Relaxed structures from a DFT study of the gas-phase abstraction Ru(C2H5)Cp(CO)2 + OH → Ru(CH3CH)Cp(CO)2 + H2O

They can include metastable forms and fragments. Learned potentials proposed many of the starting structures.

The products' complex (9 C, 11 H, 3 O and 1 Ru atoms, doublet), relaxed in ωB97X-D3(BJ):
24
pbc="F F F"
Ru -0.527 0.774 -0.006
C 1.354 0.418 -0.777
H 2.135 1.193 -0.722
H 1.97 -0.514 0.962
C 1.572 -0.577 -1.881
H 0.955 -1.483 -1.769
H 1.312 -0.142 -2.868
H 2.629 -0.892 -1.948
C -0.91 -0.616 1.727
H -0.292 -0.63 2.623
C -2.097 0.169 1.501
H -2.545 0.87 2.205
C -2.579 -0.13 0.204
H -3.464 0.299 -0.266
C -1.696 -1.102 -0.39
H -1.814 -1.562 -1.37
C -0.692 -1.412 0.572
H 0.144 -2.098 0.441
C -0.791 1.77 -1.563
O -0.955 2.358 -2.533
C 0.211 2.239 0.893
O 0.665 3.122 1.464
O 2.227 -1.06 1.734
H 3.188 -0.994 1.766

The reactants' complex (9 C, 11 H, 3 O and 1 Ru atoms, doublet), relaxed in ωB97X-D3(BJ):
24
pbc="F F F"
Ru -0.507 0.462 -0.274
C 1.625 0.359 -0.333
H 2.074 1.321 -0.63
H 1.978 0.158 0.695
C 2.168 -0.745 -1.242
H 1.758 -1.733 -0.978
H 1.917 -0.565 -2.3
H 3.268 -0.819 -1.176
C -1.202 -1.67 -0.237
H -0.957 -2.403 -1.004
C -0.47 -1.431 0.96
H 0.466 -1.912 1.241
C -1.136 -0.419 1.706
H -0.836 -0.041 2.682
C -2.318 -0.045 0.972
H -3.052 0.697 1.283
C -2.361 -0.813 -0.217
H -3.136 -0.77 -0.981
C -0.433 0.795 -2.107
O -0.403 0.979 -3.238
C -0.385 2.294 0.079
O -0.331 3.419 0.287
O 0.942 1.497 2.852
H 1.331 1.387 1.96
